Relaxed structures: Ba(110) on Ti-ended Ti2AlC(0001) (211 MAX structure)

The metal film is strained to fit the substrate, and the learned potential PET-MAD placed it. DFT then relaxed the substrate's upper half and the film's two nearest planes, with the rest of the film rigid.

The substrate's slab alone (26 Al, 26 C and 52 Ti atoms), relaxed in r2SCAN+rVV10:
104
Lattice="-7.6235 2.6409 0 -1.5247 -13.2043 0 0 0 36.2359" pbc="T T F"
Al -4.574 -11.444 5.5
Al -1.525 -11.444 5.5
Al -6.099 -8.803 5.5
Al -3.05 -8.803 5.5
Al -7.624 -6.162 5.5
Al -4.574 -6.162 5.5
Al -1.525 -6.162 5.5
Al -6.099 -3.521 5.5
Al -3.05 -3.521 5.5
Al -7.624 -0.88 5.5
Al -4.574 -0.88 5.5
Al -1.525 -0.88 5.5
Al -6.099 1.76 5.5
Ti -3.05 -12.324 7.73
Ti -7.624 -9.683 7.73
Ti -4.575 -9.683 7.73
Ti -1.525 -9.683 7.73
Ti -6.099 -7.042 7.73
Ti -3.05 -7.043 7.73
Ti -7.624 -4.402 7.73
Ti -4.575 -4.402 7.73
Ti -1.525 -4.402 7.73
Ti -6.099 -1.761 7.73
Ti -3.05 -1.761 7.73
Ti -7.624 0.88 7.73
Ti -4.575 0.88 7.73
C -6.099 -10.564 8.892
C -3.05 -10.564 8.892
C -7.624 -7.923 8.892
C -4.574 -7.923 8.892
C -1.525 -7.923 8.892
C -6.099 -5.282 8.892
C -3.05 -5.282 8.892
C -7.624 -2.641 8.892
C -4.575 -2.641 8.892
C -1.525 -2.641 8.892
C -6.099 0 8.892
C -3.05 0 8.892
C 0 0 8.892
Ti -4.574 -11.444 10.03
Ti -1.525 -11.444 10.03
Ti -6.099 -8.803 10.03
Ti -3.049 -8.803 10.03
Ti -7.623 -6.162 10.03
Ti -4.574 -6.162 10.03
Ti -1.525 -6.162 10.03
Ti -6.099 -3.521 10.03
Ti -3.049 -3.521 10.03
Ti -7.624 -0.88 10.03
Ti -4.574 -0.88 10.03
Ti -1.525 -0.88 10.03
Ti -6.099 1.761 10.03
Al -3.049 -12.324 12.305
Al -7.623 -9.683 12.305
Al -4.574 -9.683 12.305
Al -1.525 -9.683 12.305
Al -6.099 -7.042 12.305
Al -3.049 -7.042 12.305
Al -7.624 -4.401 12.305
Al -4.574 -4.401 12.305
Al -1.525 -4.401 12.305
Al -6.099 -1.761 12.305
Al -3.049 -1.761 12.305
Al -7.623 0.88 12.305
Al -4.574 0.88 12.305
Ti -4.575 -11.443 14.572
Ti -1.525 -11.443 14.572
Ti -6.099 -8.802 14.572
Ti -3.05 -8.802 14.572
Ti -7.624 -6.161 14.572
Ti -4.575 -6.161 14.572
Ti -1.525 -6.161 14.572
Ti -6.099 -3.52 14.572
Ti -3.05 -3.52 14.572
Ti -7.624 -0.88 14.572
Ti -4.575 -0.88 14.572
Ti -1.525 -0.88 14.572
Ti -6.099 1.761 14.572
C -6.099 -10.563 15.747
C -3.05 -10.563 15.747
C -7.624 -7.922 15.747
C -4.575 -7.922 15.747
C -1.525 -7.922 15.747
C -6.099 -5.281 15.747
C -3.05 -5.281 15.747
C -7.624 -2.641 15.747
C -4.575 -2.641 15.747
C -1.525 -2.641 15.747
C -6.099 0 15.747
C -3.05 0 15.747
C -0.001 0 15.747
Ti -3.05 -12.324 16.864
Ti -7.624 -9.683 16.864
Ti -4.575 -9.683 16.864
Ti -1.525 -9.683 16.864
Ti -6.099 -7.042 16.864
Ti -3.05 -7.042 16.864
Ti -7.624 -4.401 16.864
Ti -4.575 -4.401 16.864
Ti -1.525 -4.401 16.864
Ti -6.099 -1.761 16.864
Ti -3.05 -1.761 16.864
Ti -7.624 0.88 16.864
Ti -4.575 0.88 16.864

The strained film alone (24 Ba atoms), relaxed in r2SCAN+rVV10:
24
Lattice="-7.6235 2.6409 0 -1.5247 -13.2043 0 0 0 36.2359" pbc="T T F"
Ba -8.649 -10.377 19.202
Ba -4.584 -9.497 19.202
Ba -8.141 -5.976 19.202
Ba -4.075 -5.095 19.202
Ba -7.633 -1.574 19.202
Ba -3.567 -0.694 19.202
Ba -2.788 -11.242 22.644
Ba -6.346 -7.721 22.644
Ba -2.28 -6.841 22.644
Ba -5.838 -3.32 22.644
Ba -1.772 -2.439 22.644
Ba -5.329 1.082 22.644
Ba -8.637 -10.36 26.239
Ba -4.571 -9.479 26.239
Ba -8.129 -5.958 26.239
Ba -4.063 -5.078 26.239
Ba -7.62 -1.557 26.239
Ba -3.554 -0.677 26.239
Ba -2.792 -11.24 29.781
Ba -6.35 -7.719 29.781
Ba -2.284 -6.838 29.781
Ba -5.841 -3.317 29.781
Ba -1.776 -2.437 29.781
Ba -5.333 1.084 29.781
